Relaxed structures from a DFT study of the Si vacancy on Lu/Si-terminated CrB-type LuSi(001)

They can include metastable forms and reference structures, such as a clean host or a free molecule. Learned potentials proposed many of the starting structures, and made any amorphous part.

A slab (Lu30Si29), relaxed in r2SCAN with the first 20 atoms held:
59
Lattice="10.3378 5.1158 0 0 10.2317 0 0 0 24" pbc="T T F"
Lu 2.068 3.679 6.5
Lu 6.203 3.679 6.5
Si 0 5.921 6.5
Si 4.135 5.921 6.5
Si 8.27 5.921 6.5
Lu 0 8.795 6.5
Lu 4.135 8.795 6.5
Lu 8.27 8.795 6.5
Si 2.068 11.037 6.5
Si 6.203 11.037 6.5
Lu 0 1.436 8.374
Si 0 4.311 8.374
Si 4.135 4.311 8.374
Si 8.27 4.311 8.374
Lu 2.068 6.552 8.374
Lu 6.203 6.552 8.374
Si 2.068 9.427 8.374
Si 6.203 9.427 8.374
Lu 4.135 11.668 8.374
Lu 8.27 11.668 8.374
Lu 2.074 3.68 10.316
Lu 6.196 3.68 10.316
Si 0.008 5.92 10.301
Si 4.135 5.934 10.3
Si 8.263 5.92 10.301
Lu 0.001 8.79 10.294
Lu 4.135 8.8 10.299
Lu 8.269 8.79 10.294
Si 2.069 11.028 10.307
Si 6.201 11.028 10.307
Lu 0.004 1.445 12.178
Si 4.135 4.318 12.195
Si 8.272 4.316 12.154
Lu 2.09 6.562 12.203
Lu 6.18 6.562 12.203
Si 2.058 9.427 12.172
Si 6.212 9.427 12.172
Si 10.336 9.431 12.154
Lu 4.135 11.672 12.204
Lu 8.266 11.677 12.177
Lu 2.041 3.706 14.055
Lu 6.23 3.706 14.055
Si 8.28 5.912 14.063
Lu 4.135 8.801 14.098
Lu 8.302 8.824 14.092
Si 2.062 11.026 14.077
Si 6.208 11.025 14.077
Si 10.327 11.028 14.063
Lu 10.306 13.94 14.092
Si 4.135 5.829 14.238
Lu 1.975 6.677 15.835
Lu 6.295 6.678 15.836
Lu 10.32 6.562 15.915
Lu 4.135 11.479 15.941
Lu 8.287 11.678 15.915
Si 0.085 4.514 16.044
Si 8.185 4.514 16.044
Si 2.022 9.618 16.029
Si 6.248 9.618 16.03

A slab (Lu30Si29), relaxed in r2SCAN with the first 20 atoms held:
59
Lattice="10.3378 5.1158 0 0 10.2317 0 0 0 24" pbc="T T F"
Lu 2.068 3.679 6.5
Lu 6.203 3.679 6.5
Si 0 5.921 6.5
Si 4.135 5.921 6.5
Si 8.27 5.921 6.5
Lu 0 8.795 6.5
Lu 4.135 8.795 6.5
Lu 8.27 8.795 6.5
Si 2.068 11.037 6.5
Si 6.203 11.037 6.5
Lu 0 1.436 8.374
Si 0 4.311 8.374
Si 4.135 4.311 8.374
Si 8.27 4.311 8.374
Lu 2.068 6.552 8.374
Lu 6.203 6.552 8.374
Si 2.068 9.427 8.374
Si 6.203 9.427 8.374
Lu 4.135 11.668 8.374
Lu 8.27 11.668 8.374
Lu 2.067 3.682 10.312
Lu 6.203 3.671 10.313
Si 0 5.919 10.305
Si 4.138 5.939 10.29
Si 8.268 5.939 10.29
Lu 0.001 8.798 10.312
Lu 4.129 8.79 10.277
Lu 8.276 8.79 10.277
Si 2.068 11.035 10.305
Si 6.203 11.02 10.307
Si 4.123 4.307 12.183
Si 8.283 4.307 12.183
Lu 6.203 6.523 12.187
Lu 2.071 6.568 12.2
Lu 10.334 6.568 12.2
Si 2.077 9.441 12.17
Si 6.203 9.388 12.159
Si 10.328 9.442 12.17
Lu 4.143 11.656 12.187
Lu 8.263 11.656 12.187
Lu 6.203 3.614 14.03
Lu 2.053 3.716 14.049
Si 6.203 10.879 14.037
Lu 0.014 8.832 14.051
Lu 4.112 8.765 14.1
Lu 8.293 8.765 14.1
Si 2.124 11.046 14.108
Si 10.282 11.046 14.108
Si 4.097 5.86 14.152
Si 8.308 5.862 14.152
Lu 0.086 1.571 15.84
Lu 1.983 6.687 15.84
Lu 6.203 6.251 15.958
Si 6.202 9.369 15.978
Si 0.097 4.519 16.059
Si 1.972 9.636 16.06
Lu 4.309 11.512 16.092
Lu 8.098 11.508 16.095
Si 6.21 3.409 16.727

A slab (Lu30Si29), relaxed in r2SCAN with the first 20 atoms held:
59
Lattice="10.3378 5.1158 0 0 10.2317 0 0 0 24" pbc="T T F"
Lu 2.068 3.679 6.5
Lu 6.203 3.679 6.5
Si 0 5.921 6.5
Si 4.135 5.921 6.5
Si 8.27 5.921 6.5
Lu 0 8.795 6.5
Lu 4.135 8.795 6.5
Lu 8.27 8.795 6.5
Si 2.068 11.037 6.5
Si 6.203 11.037 6.5
Lu 0 1.436 8.374
Si 0 4.311 8.374
Si 4.135 4.311 8.374
Si 8.27 4.311 8.374
Lu 2.068 6.552 8.374
Lu 6.203 6.552 8.374
Si 2.068 9.427 8.374
Si 6.203 9.427 8.374
Lu 4.135 11.668 8.374
Lu 8.27 11.668 8.374
Lu 2.077 3.67 10.307
Lu 6.199 3.685 10.306
Si 0.002 5.918 10.296
Si 4.133 5.936 10.301
Si 8.267 5.919 10.309
Lu 4.135 8.802 10.307
Lu 8.274 8.79 10.305
Si 2.078 11.028 10.305
Si 6.205 11.048 10.296
Lu 10.328 13.907 10.299
Si 0.015 4.316 12.15
Lu 0.006 1.443 12.205
Si 4.131 4.308 12.202
Si 8.261 4.327 12.172
Lu 2.076 6.555 12.186
Lu 6.182 6.565 12.207
Si 2.034 9.431 12.154
Si 6.229 9.435 12.172
Lu 4.16 11.658 12.234
Lu 8.256 11.684 12.193
Lu 4.096 8.772 13.968
Lu 8.333 8.836 14.031
Lu 2.028 3.685 14.081
Lu 6.223 3.697 14.097
Si 4.111 5.785 14.132
Si 0.012 5.925 14.064
Si 8.238 5.947 14.087
Si 2.097 11.015 14.131
Lu 10.302 13.947 14.09
Si 6.248 10.957 14.17
Lu 6.111 6.714 15.848
Lu 8.353 11.814 15.848
Lu 2.052 6.635 15.896
Lu 10.306 6.576 15.928
Si 10.322 9.627 16.044
Lu 4.202 11.297 15.997
Si 8.142 4.587 16.069
Si 1.942 9.526 16.076
Si 4.022 8.572 16.806
